Relaxed structures from a DFT study of atomic N adsorbed on Ru(10-15)

They can include metastable forms and reference structures, such as a clean host or a free molecule. Learned potentials proposed many of the starting structures, and made any amorphous part.

A slab (NRu80), relaxed in rev-vdW-DF2 with the first 40 atoms held:
81
Lattice="12.5651 0 0 -1.1695 10.7792 0 0 0 22.5" pbc="T T F"
Ru 6.883 0.747 6
Ru 6.591 3.442 6
Ru 6.299 6.136 6
Ru 6.006 8.831 6
Ru 0.308 0.034 6.134
Ru 0.016 2.728 6.134
Ru -0.276 5.423 6.134
Ru -0.569 8.118 6.134
Ru 4.544 1.856 6.804
Ru 4.252 4.551 6.804
Ru 3.96 7.246 6.804
Ru 3.667 9.941 6.804
Ru 10.535 1.143 6.937
Ru 10.242 3.838 6.937
Ru 9.95 6.533 6.937
Ru 9.657 9.227 6.937
Ru 2.498 0.271 7.607
Ru 2.205 2.966 7.607
Ru 1.913 5.661 7.607
Ru 1.621 8.355 7.607
Ru 8.196 2.252 7.741
Ru 7.903 4.947 7.741
Ru 7.611 7.642 7.741
Ru 7.318 10.337 7.741
Ru 0.159 1.381 8.411
Ru -0.134 4.075 8.411
Ru -0.426 6.77 8.411
Ru -0.718 9.465 8.411
Ru 6.149 0.667 8.544
Ru 5.857 3.362 8.544
Ru 5.564 6.057 8.544
Ru 5.272 8.752 8.544
Ru 10.385 2.49 9.214
Ru 10.092 5.185 9.214
Ru 9.8 7.88 9.214
Ru 9.508 10.574 9.214
Ru 3.81 1.777 9.348
Ru 3.518 4.471 9.348
Ru 3.225 7.166 9.348
Ru 2.933 9.861 9.348
Ru 8.353 0.905 10.01
Ru 8.056 3.603 10.007
Ru 7.747 6.295 9.983
Ru 7.471 8.989 10.01
Ru 1.77 0.195 10.109
Ru 1.477 2.882 10.109
Ru 1.183 5.589 10.14
Ru 0.891 8.267 10.14
Ru 6.011 2.015 10.79
Ru 5.714 4.707 10.792
Ru 5.412 7.404 10.796
Ru 5.128 10.105 10.794
Ru 11.965 1.298 10.94
Ru 11.681 3.987 10.933
Ru 11.375 6.688 10.928
Ru 11.095 9.391 10.933
Ru 3.925 0.424 11.647
Ru 3.631 3.121 11.648
Ru 3.332 5.814 11.649
Ru 3.04 8.511 11.649
Ru 9.632 2.415 11.741
Ru 9.324 5.105 11.743
Ru 9.033 7.793 11.744
Ru 8.755 10.486 11.741
Ru 1.595 1.534 12.317
Ru 1.32 4.165 12.312
Ru 0.721 9.687 12.312
Ru 1.069 6.931 12.389
Ru 7.55 0.82 12.47
Ru 7.256 3.515 12.468
Ru 6.963 6.209 12.468
Ru 6.667 8.905 12.469
Ru 11.913 2.652 13.092
Ru 11.474 5.233 13.148
Ru 11.162 8.129 13.148
Ru 11.032 10.746 13.092
Ru 5.317 1.941 13.225
Ru 5.03 4.636 13.229
Ru 4.725 7.328 13.23
Ru 4.446 10.027 13.232
N -0.226 6.791 13.811

A slab (NRu80), relaxed in rev-vdW-DF2 with the first 40 atoms held:
81
Lattice="12.5651 0 0 -1.1695 10.7792 0 0 0 22.5" pbc="T T F"
Ru 6.883 0.747 6
Ru 6.591 3.442 6
Ru 6.299 6.136 6
Ru 6.006 8.831 6
Ru 0.308 0.034 6.134
Ru 0.016 2.728 6.134
Ru -0.276 5.423 6.134
Ru -0.569 8.118 6.134
Ru 4.544 1.856 6.804
Ru 4.252 4.551 6.804
Ru 3.96 7.246 6.804
Ru 3.667 9.941 6.804
Ru 10.535 1.143 6.937
Ru 10.242 3.838 6.937
Ru 9.95 6.533 6.937
Ru 9.657 9.227 6.937
Ru 2.498 0.271 7.607
Ru 2.205 2.966 7.607
Ru 1.913 5.661 7.607
Ru 1.621 8.355 7.607
Ru 8.196 2.252 7.741
Ru 7.903 4.947 7.741
Ru 7.611 7.642 7.741
Ru 7.318 10.337 7.741
Ru 0.159 1.381 8.411
Ru -0.134 4.075 8.411
Ru -0.426 6.77 8.411
Ru -0.718 9.465 8.411
Ru 6.149 0.667 8.544
Ru 5.857 3.362 8.544
Ru 5.564 6.057 8.544
Ru 5.272 8.752 8.544
Ru 10.385 2.49 9.214
Ru 10.092 5.185 9.214
Ru 9.8 7.88 9.214
Ru 9.508 10.574 9.214
Ru 3.81 1.777 9.348
Ru 3.518 4.471 9.348
Ru 3.225 7.166 9.348
Ru 2.933 9.861 9.348
Ru 8.346 0.906 10.011
Ru 8.056 3.598 10.008
Ru 7.765 6.296 10.017
Ru 7.471 8.994 10.007
Ru 1.767 0.191 10.112
Ru 1.473 2.884 10.109
Ru 1.178 5.581 10.114
Ru 0.887 8.277 10.11
Ru 6.003 2.021 10.796
Ru 5.7 4.706 10.813
Ru 5.408 7.407 10.812
Ru 5.127 10.095 10.796
Ru 11.968 1.298 10.935
Ru 11.682 3.991 10.932
Ru 11.385 6.689 10.933
Ru 11.094 9.388 10.932
Ru 3.334 5.816 11.591
Ru 3.928 0.427 11.651
Ru 9.633 2.409 11.738
Ru 3.623 3.12 11.654
Ru 9.334 5.103 11.743
Ru 9.041 7.798 11.745
Ru 3.038 8.508 11.654
Ru 8.755 10.493 11.739
Ru 1.58 1.532 12.322
Ru 1.284 4.227 12.317
Ru 0.988 6.925 12.318
Ru 0.7 9.619 12.323
Ru 7.549 0.82 12.469
Ru 7.278 3.508 12.471
Ru 7.03 6.216 12.454
Ru 6.691 8.915 12.471
Ru 11.887 2.652 13.079
Ru 11.589 5.347 13.076
Ru 11.295 8.044 13.077
Ru 11.012 10.739 13.079
Ru 5.323 1.945 13.234
Ru 4.445 10.021 13.233
Ru 5.042 4.568 13.304
Ru 4.734 7.399 13.304
N 4.727 5.967 14.434
